Relaxed structures: P21/m In6S7(100) on F-43m GaAs(110)

1 cell of In6S7(100) on 3 of GaAs(110), with [010] along [1-10]; the film is strained by +2.8% and −1.5% in the plane and −0.6% along its normal. The learned potential PET-MAD placed the film on the substrate, for up to three pairs of terminations. DFT then relaxed up to 6 Å on each side of the interface, with the rest of the substrate held and the rest of the film rigid, and the same atoms of each slab alone.

The interface (36 As, 36 Ga, 36 In and 42 S atoms), relaxed in r2SCAN+rVV10:
150
Lattice="3.9949 0 0 0 16.9491 0 0 0 64" pbc="T T F"
As 3.987 1.229 6.915
As 3.987 6.878 6.915
As 3.987 12.528 6.915
Ga 1.99 2.421 7.584
Ga 1.99 8.071 7.584
Ga 1.99 13.72 7.584
Ga 3.994 0.015 9.069
Ga 3.994 5.665 9.069
Ga 3.994 11.314 9.069
As 1.995 4.246 9.168
As 1.995 9.896 9.168
As 1.995 15.546 9.168
As 3.994 1.387 11.134
As 3.994 7.037 11.134
As 3.994 12.687 11.134
Ga 1.997 2.811 11.166
Ga 1.997 8.46 11.166
Ga 1.997 14.11 11.166
Ga 0 0 13.148
As 1.998 4.237 13.148
Ga 0 5.65 13.148
As 1.998 9.887 13.148
Ga 0 11.299 13.148
As 1.998 15.537 13.148
As 0 1.412 15.145
Ga 1.998 2.825 15.145
As 0 7.062 15.145
Ga 1.998 8.475 15.145
As 0 12.712 15.145
Ga 1.998 14.124 15.145
Ga 0 0 17.143
As 1.998 4.237 17.143
Ga 0 5.65 17.143
As 1.998 9.887 17.143
Ga 0 11.299 17.143
As 1.998 15.537 17.143
As 0 1.412 19.14
Ga 1.998 2.825 19.14
As 0 7.062 19.14
Ga 1.998 8.475 19.14
As 0 12.712 19.14
Ga 1.998 14.124 19.14
Ga 0 0 21.138
As 1.998 4.237 21.138
Ga 0 5.65 21.138
As 1.998 9.887 21.138
Ga 0 11.299 21.138
As 1.998 15.537 21.138
As 0 1.412 23.135
Ga 1.998 2.825 23.135
As 0 7.062 23.135
Ga 1.998 8.475 23.135
As 0 12.712 23.135
Ga 1.998 14.124 23.135
As 1.989 4.273 25.095
Ga 3.986 5.672 25.128
Ga 3.978 11.31 25.144
Ga 3.985 16.921 25.105
As 1.984 9.881 25.171
As 1.984 15.516 25.153
As 0.008 1.462 27.008
Ga 2.011 2.867 27.073
As 3.988 7.041 27.158
Ga 1.979 8.463 27.193
As 3.941 12.736 27.156
Ga 1.943 14.171 27.214
Ga 3.994 5.423 29.003
Ga 3.935 0.223 29.082
Ga 3.89 11.285 29.118
As 2.041 4.008 29.195
As 1.894 9.851 29.234
As 1.941 15.758 29.168
S 3.961 12.745 30.901
In 3.437 1.997 31.028
S 3.929 6.699 30.972
In 1.946 14.194 31.259
In 2.101 8.416 31.508
S 1.254 3.334 32.452
S 2.883 10.492 32.771
In 3.445 5.101 33.093
S 3.196 0.432 33.258
S 1.494 14.157 33.717
S 1.168 7.716 33.778
In 0.88 10.257 34.357
In 1.154 1.739 34.552
In 3.428 15.32 34.893
In 3.079 6.661 35.4
S 3.128 2.908 35.813
S 3.147 9.005 36.278
S 1.146 16.796 36.3
In 1.148 12.13 36.413
S 3.145 13.621 36.923
S 1.148 6.069 36.983
In 3.146 1.191 37.694
In 1.148 8.465 37.951
S 1.147 10.955 38.74
S 1.149 2.498 38.878
In 3.147 4.72 38.959
In 1.146 14.297 39.515
S 3.143 16.524 39.603
S 3.145 8.068 39.733
In 3.145 10.557 40.522
In 1.146 0.88 40.787
S 3.146 12.952 41.488
S 1.147 5.4 41.552
In 3.144 6.892 42.06
S 3.147 2.234 42.178
S 1.148 10.016 42.194
S 1.148 16.074 42.621
In 1.147 12.382 43.058
In 1.146 3.69 43.504
In 3.147 0.239 43.853
In 3.145 8.499 44.299
S 3.143 4.801 44.741
S 1.146 1.702 45.182
S 3.147 10.86 45.16
In 1.148 13.985 45.295
S 3.145 15.476 45.805
S 1.148 7.924 45.865
In 3.146 3.046 46.576
In 1.148 10.32 46.833
S 1.147 12.81 47.622
S 1.149 4.353 47.76
In 3.147 6.575 47.84
In 1.146 16.152 48.396
S 3.143 1.43 48.485
S 3.145 9.923 48.615
In 3.145 12.412 49.404
In 1.146 2.736 49.669
S 1.147 7.255 50.434
S 3.146 14.808 50.37
In 3.144 8.747 50.941
S 3.147 4.089 51.06
S 1.148 11.871 51.075
S 1.148 0.98 51.502
In 1.148 14.263 51.913
In 1.047 5.514 52.373
In 3.143 1.999 52.746
In 3.147 9.901 53.462
S 3.013 6.632 53.688
S 3.156 12.456 53.699
S 1.429 3.409 54.111
In 1.185 15.585 54.376
S 3.2 0.3 54.713
S 1.151 9.757 55.091
In 1.156 12.29 55.23
In 2.475 5.224 55.674
S 1.178 14.317 56.495
In 0.943 1.902 56.596
S 0.454 5.098 57.107

The strained slab of P21/m In6S7(100) alone (36 In and 42 S atoms), relaxed in r2SCAN+rVV10:
78
Lattice="3.9949 0 0 0 16.9491 0 0 0 40.32" pbc="T T F"
S 3.8 15.814 6.744
In 3.305 2.009 7.284
S 3.059 6.562 7.314
In 1.782 15.654 8.162
In 3.084 8.59 8.586
S 3.088 11.116 8.749
S 1.043 3.623 9.121
In 3.059 5.305 9.431
S 2.818 0.513 9.75
S 1.085 8.405 10.13
S 1.239 14.249 10.149
In 1.091 10.954 10.382
In 1.135 1.957 11.107
In 3.203 15.349 11.46
In 3.083 6.607 11.911
S 3.131 2.958 12.358
S 3.088 9.005 12.753
S 1.087 16.796 12.775
In 1.089 12.13 12.888
S 3.086 13.621 13.398
S 1.089 6.069 13.458
In 3.087 1.191 14.169
In 1.089 8.465 14.426
S 1.087 10.955 15.215
S 1.09 2.498 15.353
In 3.088 4.72 15.434
In 1.087 14.297 15.989
S 3.084 16.524 16.078
S 3.086 8.068 16.208
In 3.086 10.557 16.997
In 1.087 0.88 17.262
S 1.088 5.4 18.027
S 3.086 12.952 17.963
In 3.085 6.892 18.535
S 3.087 2.234 18.653
S 1.089 10.016 18.669
S 1.089 16.074 19.096
In 1.088 12.382 19.533
In 1.087 3.69 19.979
In 3.088 0.239 20.327
In 3.086 8.499 20.773
S 3.084 4.801 21.216
S 3.088 10.86 21.634
S 1.087 1.702 21.657
In 1.089 13.985 21.77
S 1.089 7.924 22.34
S 3.086 15.476 22.28
In 3.087 3.046 23.051
In 1.089 10.32 23.308
S 1.087 12.81 24.097
S 1.09 4.353 24.235
In 3.088 6.575 24.315
In 1.087 16.152 24.871
S 3.084 1.43 24.96
S 3.086 9.923 25.09
In 3.086 12.412 25.879
In 1.087 2.736 26.144
S 3.086 14.808 26.845
S 1.088 7.255 26.909
In 3.085 8.747 27.416
S 3.087 4.089 27.535
S 1.089 11.871 27.55
S 1.089 0.98 27.977
In 1.089 14.263 28.388
In 0.988 5.514 28.848
In 3.084 1.999 29.221
In 3.088 9.901 29.937
S 2.954 6.632 30.162
S 3.097 12.456 30.174
S 1.37 3.409 30.586
In 1.126 15.585 30.851
S 3.141 0.3 31.188
S 1.091 9.757 31.566
In 1.097 12.29 31.705
In 2.416 5.224 32.149
S 1.118 14.317 32.97
In 0.884 1.902 33.071
S 0.395 5.098 33.582

The interface (36 As, 36 Ga, 36 In and 42 S atoms), relaxed in r2SCAN+rVV10:
150
Lattice="3.9949 0 0 0 16.9491 0 0 0 64" pbc="T T F"
As 3.987 1.229 6.938
As 3.987 6.878 6.938
As 3.987 12.528 6.938
Ga 1.99 2.421 7.607
Ga 1.99 8.071 7.607
Ga 1.99 13.72 7.607
Ga 3.994 0.015 9.091
Ga 3.994 5.665 9.091
Ga 3.994 11.314 9.091
As 1.995 4.246 9.191
As 1.995 9.896 9.191
As 1.995 15.546 9.191
As 3.994 1.387 11.157
Ga 1.997 2.811 11.189
As 3.994 7.037 11.157
Ga 1.997 8.46 11.189
As 3.994 12.687 11.157
Ga 1.997 14.11 11.189
Ga 0 0 13.171
As 1.998 4.237 13.171
Ga 0 5.65 13.171
As 1.998 9.887 13.171
Ga 0 11.299 13.171
As 1.998 15.537 13.171
As 0 1.412 15.168
Ga 1.998 2.825 15.168
As 0 7.062 15.168
Ga 1.998 8.475 15.168
As 0 12.712 15.168
Ga 1.998 14.124 15.168
Ga 0 0 17.166
As 1.998 4.237 17.166
Ga 0 5.65 17.166
As 1.998 9.887 17.166
Ga 0 11.299 17.166
As 1.998 15.537 17.166
As 0 1.412 19.163
Ga 1.998 2.825 19.163
As 0 7.062 19.163
Ga 1.998 8.475 19.163
As 0 12.712 19.163
Ga 1.998 14.124 19.163
Ga 0 0 21.16
As 1.998 4.237 21.16
Ga 0 5.65 21.16
As 1.998 9.887 21.16
Ga 0 11.299 21.16
As 1.998 15.537 21.16
As 0 1.412 23.158
Ga 1.998 2.825 23.158
As 0 7.062 23.158
Ga 1.998 8.475 23.158
As 0 12.712 23.158
Ga 1.998 14.124 23.158
Ga 0.011 5.577 25.113
As 1.993 9.925 25.11
As 1.998 15.569 25.135
Ga 0.001 0.028 25.176
As 2.003 4.172 25.207
Ga 3.983 11.335 25.169
Ga 2.061 8.406 26.989
As 0.062 7.034 27.077
As 3.946 12.836 27.087
Ga 2.004 2.721 27.232
Ga 1.928 14.263 27.196
As 3.985 1.319 27.273
As 2.151 10.047 28.802
As 2.08 4.32 29.148
Ga 0.094 5.737 29.132
Ga 0.152 11.476 29.076
Ga 3.766 16.605 29.134
As 1.798 15.219 29.386
S 2.169 9.152 30.862
S 3.384 1.09 31.017
In 0.186 7.391 31.185
In 2.334 3.367 31.574
In 0.322 11.292 31.784
S 2.329 6.024 32.67
S 0.493 15.214 32.682
In 2.505 16.784 33
S 0.391 3.121 33.214
S 2.307 12.195 33.291
S 0.271 9.166 33.555
In 0.322 5.361 34.252
In 0.485 13.802 34.719
In 2.272 10.125 34.848
In 2.402 1.449 35.325
S 2.468 14.861 35.922
S 2.41 3.912 36.23
S 0.409 11.703 36.252
In 0.411 7.036 36.365
S 0.411 0.976 36.935
S 2.409 8.528 36.875
In 2.409 13.047 37.646
In 0.411 3.371 37.903
S 0.41 5.862 38.692
S 0.412 14.353 38.83
In 2.411 16.576 38.91
In 0.409 9.203 39.466
S 2.406 11.431 39.555
S 2.408 2.975 39.685
In 2.408 5.463 40.474
In 0.409 12.736 40.739
S 2.409 7.859 41.44
S 0.41 0.306 41.504
In 2.408 1.799 42.011
S 0.411 4.923 42.145
S 2.41 14.09 42.13
S 0.411 10.98 42.572
In 0.41 7.288 43.01
In 0.409 15.546 43.456
In 2.41 12.095 43.804
In 2.409 3.406 44.25
S 2.406 16.657 44.693
S 2.41 5.767 45.111
S 0.409 13.558 45.134
In 0.411 8.892 45.247
S 0.411 2.831 45.816
S 2.409 10.383 45.757
In 2.409 14.902 46.527
In 0.411 5.226 46.785
S 0.41 7.717 47.574
S 0.412 16.209 47.712
In 2.411 1.482 47.792
In 0.409 11.058 48.348
S 2.406 13.286 48.437
S 2.408 4.83 48.567
In 2.408 7.318 49.356
In 0.409 14.591 49.62
S 2.409 9.714 50.322
S 0.41 2.162 50.386
In 2.408 3.654 50.893
S 0.411 6.778 51.027
S 2.41 15.945 51.011
S 0.411 12.835 51.454
In 0.41 9.216 51.903
In 0.395 0.403 52.318
In 2.371 13.811 52.738
In 2.467 4.843 53.356
S 2.391 1.603 53.593
S 2.422 7.342 53.686
S 0.641 15.382 54.063
In 0.454 10.639 54.356
S 2.454 12.192 54.685
S 0.455 4.678 55.063
In 0.421 7.304 55.206
In 1.993 0.004 55.475
S 0.445 9.287 56.47
S 3.962 0.576 56.922
In 2.992 3.167 57.087

The strained slab of P21/m In6S7(100) alone (36 In and 42 S atoms), relaxed in r2SCAN+rVV10:
78
Lattice="3.9949 0 0 0 16.9491 0 0 0 40.32" pbc="T T F"
In 3.837 7.476 6.762
S 2.872 10.082 6.88
S 2.395 1.361 7.304
In 0.852 10.636 8.309
In 2.406 3.349 8.573
S 2.379 5.955 8.74
S 0.392 15.406 9.108
In 2.391 0.026 9.425
S 2.174 12.213 9.745
S 0.408 3.284 10.108
S 0.43 9.051 10.201
In 0.364 5.768 10.467
In 0.521 13.809 11.069
In 2.423 10.236 11.471
In 2.404 1.436 11.89
S 2.494 14.759 12.357
S 2.407 3.883 12.763
S 0.406 11.674 12.785
In 0.408 7.008 12.898
S 2.405 8.499 13.408
S 0.407 0.947 13.468
In 2.405 13.018 14.179
In 0.408 3.343 14.436
S 0.406 5.833 15.225
S 0.408 14.325 15.363
In 2.407 16.548 15.443
In 0.406 9.175 15.999
S 2.402 11.402 16.088
S 2.404 2.946 16.218
In 2.404 5.435 17.007
In 0.405 12.708 17.272
S 0.407 0.278 18.037
S 2.405 7.831 17.973
In 2.404 1.771 18.544
S 0.407 4.895 18.678
S 2.406 14.062 18.663
S 0.408 10.952 19.106
In 0.407 7.26 19.543
In 0.406 15.518 19.989
In 2.406 12.066 20.337
In 2.405 3.378 20.783
S 2.403 16.628 21.226
S 2.407 5.739 21.644
S 0.406 13.53 21.667
In 0.408 8.863 21.78
S 0.407 2.803 22.35
S 2.405 10.354 22.29
In 2.405 14.873 23.061
In 0.408 5.198 23.318
S 0.406 7.688 24.107
S 0.408 16.18 24.245
In 2.407 1.454 24.325
In 0.406 11.03 24.881
S 2.402 13.257 24.97
S 2.404 4.801 25.1
In 2.404 7.29 25.889
In 0.405 14.563 26.154
S 0.407 2.133 26.919
S 2.405 9.686 26.855
In 2.404 3.626 27.426
S 2.406 15.916 27.544
S 0.407 6.75 27.56
S 0.408 12.807 27.987
In 0.406 9.188 28.436
In 0.391 0.375 28.851
In 2.368 13.782 29.271
In 2.464 4.814 29.889
S 2.387 1.575 30.126
S 2.418 7.313 30.219
S 0.637 15.354 30.597
In 0.451 10.611 30.889
S 2.451 12.163 31.218
S 0.451 4.65 31.596
In 0.418 7.276 31.739
In 1.989 16.925 32.008
S 0.441 9.259 33.004
S 3.958 0.548 33.455
In 2.988 3.138 33.62

The interface (36 As, 36 Ga, 36 In and 42 S atoms), relaxed in r2SCAN+rVV10:
150
Lattice="3.9949 0 0 0 16.9491 0 0 0 64.8" pbc="T T F"
As 3.987 1.229 6.827
As 3.987 6.878 6.827
As 3.987 12.528 6.827
Ga 1.99 2.421 7.496
Ga 1.99 8.071 7.496
Ga 1.99 13.72 7.496
Ga 3.994 0.015 8.98
Ga 3.994 5.665 8.98
Ga 3.994 11.314 8.98
As 1.995 4.246 9.08
As 1.995 9.896 9.08
As 1.995 15.546 9.08
As 3.994 1.387 11.046
As 3.994 7.037 11.046
As 3.994 12.687 11.046
Ga 1.997 2.811 11.078
Ga 1.997 8.46 11.078
Ga 1.997 14.11 11.078
Ga 0 0 13.059
As 1.998 4.237 13.059
Ga 0 5.65 13.059
As 1.998 9.887 13.059
Ga 0 11.299 13.059
As 1.998 15.537 13.059
As 0 1.412 15.057
Ga 1.998 2.825 15.057
As 0 7.062 15.057
Ga 1.998 8.475 15.057
As 0 12.712 15.057
Ga 1.998 14.124 15.057
Ga 0 0 17.054
As 1.998 4.237 17.054
Ga 0 5.65 17.054
As 1.998 9.887 17.054
Ga 0 11.299 17.054
As 1.998 15.537 17.054
As 0 1.412 19.052
Ga 1.998 2.825 19.052
As 0 7.062 19.052
Ga 1.998 8.475 19.052
As 0 12.712 19.052
Ga 1.998 14.124 19.052
Ga 0 0 21.049
As 1.998 4.237 21.049
Ga 0 5.65 21.049
As 1.998 9.887 21.049
Ga 0 11.299 21.049
As 1.998 15.537 21.049
As 0 1.412 23.047
Ga 1.998 2.825 23.047
As 0 7.062 23.047
Ga 1.998 8.475 23.047
As 0 12.712 23.047
Ga 1.998 14.124 23.047
Ga 3.993 5.643 25.034
Ga 3.994 11.254 25.007
As 1.997 15.561 25.025
Ga 3.994 0.027 25.053
As 1.996 4.221 25.066
As 1.996 9.848 25.062
Ga 1.995 14.057 26.935
As 3.993 1.466 27.044
As 3.992 7.067 27.031
As 3.992 12.671 26.999
Ga 1.994 8.487 27.133
Ga 1.996 2.907 27.163
Ga 3.991 5.274 28.649
Ga 3.988 11.053 28.835
As 1.995 15.531 28.911
Ga 3.993 16.933 28.961
As 1.99 9.703 29.23
As 1.994 4.088 29.343
S 3.989 12.373 30.877
In 1.992 13.83 30.854
S 3.983 1.092 30.986
In 3.96 9.565 32.175
In 1.979 0.432 32.491
S 1.971 14.917 33.156
S 3.957 5.254 33.256
S 1.961 8.367 33.998
S 3.963 0.767 34.25
In 1.959 4.184 34.336
S 3.956 11.59 34.411
In 3.965 15.256 34.928
In 3.957 7.088 35.185
In 1.959 10.492 35.489
In 1.961 2.102 36.121
S 1.959 5.807 36.459
S 3.956 8.887 36.993
S 1.963 16.678 36.97
In 3.959 13.554 37.106
S 1.961 12.063 37.616
S 3.958 2.665 37.676
In 1.961 7.543 38.386
In 3.958 0.27 38.644
S 3.957 14.729 39.433
S 3.959 6.237 39.571
In 1.963 4.014 39.651
In 3.957 11.387 40.207
S 1.958 9.16 40.296
S 1.96 0.666 40.426
In 1.96 15.127 41.215
In 3.956 7.854 41.48
S 3.958 3.335 42.245
S 1.961 12.731 42.181
In 1.96 1.842 42.752
S 1.962 6.5 42.87
S 3.958 15.667 42.886
S 3.959 9.61 43.313
In 3.958 13.302 43.751
In 3.956 5.044 44.197
In 1.962 8.496 44.545
In 1.961 0.235 44.991
S 1.959 3.933 45.434
S 3.956 7.033 45.874
S 1.963 14.823 45.852
In 3.959 11.699 45.988
S 1.961 10.208 46.497
S 3.958 0.81 46.557
In 1.961 5.689 47.268
In 3.958 15.364 47.526
S 3.957 12.873 48.315
In 1.963 2.159 48.533
S 3.959 4.382 48.452
In 3.957 9.532 49.089
S 1.958 7.305 49.178
S 1.96 15.761 49.307
In 1.96 13.272 50.097
In 3.956 5.999 50.361
S 3.958 1.48 51.126
S 1.961 10.876 51.062
In 1.96 16.936 51.634
S 1.962 4.645 51.752
S 3.958 13.812 51.768
S 3.959 7.755 52.195
In 3.809 11.542 52.713
In 3.793 3.129 53.141
In 1.964 6.514 53.507
In 1.737 15.173 53.755
S 1.784 1.988 54.305
In 0.071 9.399 54.345
S 2.085 12.783 54.573
S 0.117 5.163 54.769
S 3.765 15.937 55.299
S 2.049 8.283 55.4
In 1.329 3.444 56.342
In 3.418 13.709 56.513
In 1.395 16.837 57.58
S 3.328 2.992 57.693
S 1.398 13.851 57.998

The strained slab of P21/m In6S7(100) alone (36 In and 42 S atoms), relaxed in r2SCAN+rVV10:
78
Lattice="3.9949 0 0 0 16.9491 0 0 0 40.96" pbc="T T F"
S 2.875 12.644 6.746
S 0.501 16.345 7.013
In 0.866 13.848 7.465
In 3.92 9.969 8.393
In 2.406 16.688 8.61
S 3.941 5.231 9.545
S 2.013 14.48 9.772
S 1.991 8.454 10.19
S 3.94 0.717 10.307
In 1.937 4.183 10.643
S 0.01 11.6 10.678
In 0.184 15.351 11.346
In 3.958 7.149 11.372
In 2.005 10.486 11.777
In 1.999 2.066 12.348
S 1.944 5.872 12.666
S 1.95 16.663 13.233
S 3.943 8.872 13.255
In 3.946 13.539 13.368
S 3.945 2.65 13.938
S 1.948 12.047 13.878
In 1.948 7.528 14.649
In 3.945 0.255 14.906
S 3.944 14.713 15.695
S 3.946 6.222 15.833
In 1.95 3.999 15.913
In 3.944 11.372 16.469
S 1.945 9.145 16.558
S 1.947 0.651 16.688
In 1.947 15.112 17.477
In 3.943 7.839 17.742
S 1.948 12.716 18.443
S 3.945 3.32 18.507
In 1.947 1.827 19.014
S 1.949 6.485 19.133
S 3.945 15.652 19.148
S 3.946 9.595 19.576
In 3.945 13.287 20.013
In 3.943 5.029 20.459
In 1.949 8.481 20.807
In 1.948 0.22 21.253
S 1.946 3.918 21.696
S 3.943 7.017 22.137
S 1.95 14.808 22.114
In 3.946 11.684 22.25
S 3.945 0.795 22.82
S 1.948 10.192 22.76
In 1.948 5.673 23.53
In 3.945 15.349 23.788
S 3.944 12.858 24.577
S 3.946 4.367 24.715
In 1.95 2.144 24.795
S 1.945 7.29 25.44
In 3.944 9.517 25.351
S 1.947 15.745 25.57
In 1.947 13.257 26.359
In 3.943 5.984 26.624
S 1.948 10.861 27.325
S 3.945 1.464 27.389
In 1.947 16.921 27.896
S 1.949 4.63 28.014
S 3.945 13.797 28.03
S 3.946 7.74 28.457
In 3.796 11.527 28.975
In 3.78 3.114 29.403
In 1.952 6.499 29.769
In 1.724 15.157 30.018
S 1.771 1.973 30.567
In 0.058 9.384 30.607
S 2.072 12.767 30.836
S 0.104 5.148 31.031
S 3.752 15.921 31.561
S 2.036 8.268 31.662
In 1.315 3.429 32.604
In 3.405 13.694 32.775
In 1.382 16.822 33.843
S 3.315 2.977 33.955
S 1.385 13.835 34.26
